Relaxed structures: LaPdAuSn2

A uniaxial stress strained LaPdAuSn2 along [110]. Positive strain is tensile. Indices refer to the conventional cell of the ordered crystal (P4/nmm). The atoms and the rest of the lattice relaxed, so that the only stress is the imposed one.

LaPdAuSn2 (P4/nmm), relaxed in PBEsol (GPAW):
{"group": "P4/nmm", "origin": 2, "cell": {"a": 4.62, "c": 10.689}, "sites": [["Au", "2a", 0.25, 0.75, 0], ["La", "2c", 0.25, 0.25, 0.7544], ["Pd", "2c", 0.25, 0.25, 0.379], ["Sn", "2b", 0.25, 0.75, 0.5], ["Sn", "2c", 0.25, 0.25, 0.1395]]}

LaPdAuSn2 (P4/nmm), relaxed in vdW-DF-C09 (SIESTA):
{"group": "P4/nmm", "origin": 2, "cell": {"a": 4.624, "c": 10.815}, "sites": [["Au", "2a", 0.25, 0.75, 0], ["La", "2c", 0.25, 0.25, 0.7559], ["Pd", "2c", 0.25, 0.25, 0.3763], ["Sn", "2b", 0.25, 0.75, 0.5], ["Sn", "2c", 0.25, 0.25, 0.1394]]}

LaPdAuSn2 (P4/nmm), -0.75% uniaxial strain along [110], relaxed in r2SCAN (VASP):
{"group": "Cmme", "cell": {"a": 6.546, "b": 6.605, "c": 10.842}, "sites": [["Au", "4a", 0.25, 0, 0], ["La", "4g", 0, 0.25, 0.7555], ["Pd", "4g", 0, 0.25, 0.378], ["Sn", "4b", 0.25, 0, 0.5], ["Sn", "4g", 0, 0.25, 0.1392]]}

LaPdAuSn2 (P4/nmm), -0.75% uniaxial strain along [110], relaxed in PBEsol (GPAW):
{"group": "Cmme", "cell": {"a": 6.485, "b": 6.543, "c": 10.73}, "sites": [["Au", "4a", 0.25, 0, 0], ["La", "4g", 0, 0.25, 0.7542], ["Pd", "4g", 0, 0.25, 0.3783], ["Sn", "4b", 0.25, 0, 0.5], ["Sn", "4g", 0, 0.25, 0.1397]]}

LaPdAuSn2 (P4/nmm), -0.75% uniaxial strain along [110], relaxed in vdW-DF-C09 (SIESTA):
{"group": "Cmme", "cell": {"a": 6.492, "b": 6.543, "c": 10.866}, "sites": [["Au", "4a", 0.25, 0, 0], ["La", "4g", 0, 0.25, 0.7558], ["Pd", "4g", 0, 0.25, 0.3754], ["Sn", "4b", 0.25, 0, 0.5], ["Sn", "4g", 0, 0.25, 0.1395]]}

LaPdAuSn2 (P4/nmm), +0.75% uniaxial strain along [110], relaxed in r2SCAN (VASP):
{"group": "Cmme", "cell": {"a": 6.587, "b": 6.645, "c": 10.757}, "sites": [["Au", "4a", 0.25, 0, 0], ["La", "4g", 0, 0.25, 0.244], ["Pd", "4g", 0, 0.25, 0.6206], ["Sn", "4b", 0.25, 0, 0.5], ["Sn", "4g", 0, 0.25, 0.8612]]}

LaPdAuSn2 (P4/nmm), +0.75% uniaxial strain along [110], relaxed in PBEsol (GPAW):
{"group": "Cmme", "cell": {"a": 6.526, "b": 6.583, "c": 10.645}, "sites": [["Au", "4a", 0.25, 0, 0], ["La", "4g", 0, 0.25, 0.2454], ["Pd", "4g", 0, 0.25, 0.6202], ["Sn", "4b", 0.25, 0, 0.5], ["Sn", "4g", 0, 0.25, 0.8607]]}

LaPdAuSn2 (P4/nmm), +0.75% uniaxial strain along [110], relaxed in vdW-DF-C09 (SIESTA):
{"group": "Cmme", "cell": {"a": 6.534, "b": 6.59, "c": 10.765}, "sites": [["Au", "4a", 0.25, 0, 0], ["La", "4g", 0, 0.25, 0.2441], ["Pd", "4g", 0, 0.25, 0.6229], ["Sn", "4b", 0.25, 0, 0.5], ["Sn", "4g", 0, 0.25, 0.8609]]}

LaPdAuSn2 (P4/nmm), +1.5% uniaxial strain along [110], relaxed in r2SCAN (VASP):
{"group": "Cmme", "cell": {"a": 6.579, "b": 6.695, "c": 10.714}, "sites": [["Au", "4a", 0.25, 0, 0], ["La", "4g", 0, 0.25, 0.2439], ["Pd", "4g", 0, 0.25, 0.6199], ["Sn", "4b", 0.25, 0, 0.5], ["Sn", "4g", 0, 0.25, 0.8613]]}

LaPdAuSn2 (P4/nmm), +1.5% uniaxial strain along [110], relaxed in PBEsol (GPAW):
{"group": "Cmme", "cell": {"a": 6.517, "b": 6.632, "c": 10.602}, "sites": [["Au", "4a", 0.25, 0, 0], ["La", "4g", 0, 0.25, 0.2453], ["Pd", "4g", 0, 0.25, 0.6195], ["Sn", "4b", 0.25, 0, 0.5], ["Sn", "4g", 0, 0.25, 0.8609]]}

LaPdAuSn2 (P4/nmm), +1.5% uniaxial strain along [110], relaxed in vdW-DF-C09 (SIESTA):
{"group": "Cmme", "cell": {"a": 6.526, "b": 6.639, "c": 10.72}, "sites": [["Au", "4a", 0.25, 0, 0], ["La", "4g", 0, 0.25, 0.244], ["Pd", "4g", 0, 0.25, 0.622], ["Sn", "4b", 0.25, 0, 0.5], ["Sn", "4g", 0, 0.25, 0.861]]}

LaPdAuSn2 (P4/nmm), +1.5% uniaxial strain along [110], other dimensions held, relaxed in r2SCAN (VASP):
{"group": "Cmme", "cell": {"a": 6.596, "b": 6.695, "c": 10.798}, "sites": [["Au", "4a", 0.25, 0, 0], ["La", "4g", 0, 0.25, 0.2437], ["Pd", "4g", 0, 0.25, 0.6205], ["Sn", "4b", 0.25, 0, 0.5], ["Sn", "4g", 0, 0.25, 0.8612]]}

LaPdAuSn2 (P4/nmm), +1.5% uniaxial strain along [110], other dimensions held, relaxed in PBEsol (GPAW):
{"group": "Cmme", "cell": {"a": 6.534, "b": 6.632, "c": 10.688}, "sites": [["Au", "4a", 0.25, 0, 0], ["La", "4g", 0, 0.25, 0.245], ["Pd", "4g", 0, 0.25, 0.6202], ["Sn", "4b", 0.25, 0, 0.5], ["Sn", "4g", 0, 0.25, 0.8608]]}

LaPdAuSn2 (P4/nmm), +1.5% uniaxial strain along [110], other dimensions held, relaxed in vdW-DF-C09 (SIESTA):
{"group": "Cmme", "cell": {"a": 6.541, "b": 6.639, "c": 10.811}, "sites": [["Au", "4a", 0.25, 0, 0], ["La", "4g", 0, 0.25, 0.2431], ["Pd", "4g", 0, 0.25, 0.623], ["Sn", "4b", 0.25, 0, 0.5], ["Sn", "4g", 0, 0.25, 0.861]]}
